Relaxed structures: MgCl2 on MgPSe3

In the stack, the two sheets are strained by up to about 3% to share a cell.

The stack (Cl26Mg21P8Se24), relaxed in r2SCAN+rVV10:
79
Lattice="12.9173 0 0 -6.4587 11.1867 0 0 0 23.6766" pbc="T T F"
Se 1.034 1.888 7.01
Se 7.494 1.888 7.007
Se -2.111 3.754 7.008
Se 4.346 3.754 7.006
Se 1.078 5.545 7.008
Se 7.536 5.546 7.007
Se -2.196 7.481 7.008
Se 4.264 7.481 7.008
Se -5.341 9.348 7.008
Se 1.119 9.347 7.008
Se -2.152 11.138 7.008
Se 4.308 11.138 7.008
P 0 3.73 7.614
P 6.458 3.729 7.609
P -3.229 9.322 7.614
P 3.231 9.321 7.614
Mg 0 0 8.744
Mg 6.461 0 8.742
Mg 3.231 1.866 8.669
Mg 9.691 1.866 8.669
Mg -3.228 5.598 8.742
Mg 3.229 5.594 8.743
Mg 0.002 7.46 8.669
Mg 6.461 7.46 8.669
P -0.001 3.731 9.829
P 6.456 3.728 9.821
P -3.229 9.323 9.829
P 3.232 9.321 9.828
Se -1.076 1.914 10.428
Se 5.383 1.903 10.407
Se 2.112 3.704 10.425
Se 8.57 3.71 10.409
Se -1.037 5.577 10.421
Se 5.415 5.567 10.415
Se -4.311 7.506 10.422
Se 2.153 7.504 10.427
Se -1.113 9.294 10.421
Se 5.345 9.299 10.427
Se -4.263 11.164 10.429
Se 2.2 11.166 10.416
Cl 11.238 0.735 13.915
Cl 1.8 1.606 13.913
Cl 5.281 2.473 13.935
Cl 8.758 3.318 13.932
Cl -0.683 4.179 13.915
Cl 2.794 5.051 13.915
Cl 6.281 5.911 13.93
Cl -3.163 6.763 13.915
Cl 0.307 7.628 13.913
Cl 3.787 8.489 13.915
Cl 7.265 9.35 13.908
Cl -2.181 10.214 13.921
Cl 1.294 11.068 13.93
Mg 0.317 0.166 15.306
Mg 3.792 1.037 15.307
Mg 7.266 1.885 15.318
Mg 10.744 2.746 15.294
Mg 1.3 3.607 15.3
Mg 4.772 4.478 15.304
Mg 8.267 5.328 15.304
Mg -1.184 6.195 15.3
Mg 2.292 7.057 15.306
Mg 5.779 7.927 15.303
Mg -3.673 8.767 15.301
Mg -0.196 9.632 15.315
Mg 3.293 10.496 15.302
Cl 5.773 0.456 16.697
Cl 9.256 1.315 16.693
Cl -0.188 2.175 16.687
Cl 3.289 3.04 16.691
Cl 6.77 3.901 16.69
Cl -2.667 4.759 16.688
Cl 0.805 5.619 16.688
Cl 4.285 6.483 16.688
Cl 7.763 7.343 16.691
Cl -1.682 8.201 16.689
Cl 1.802 9.061 16.691
Cl 5.278 9.922 16.69
Cl -4.161 10.783 16.688
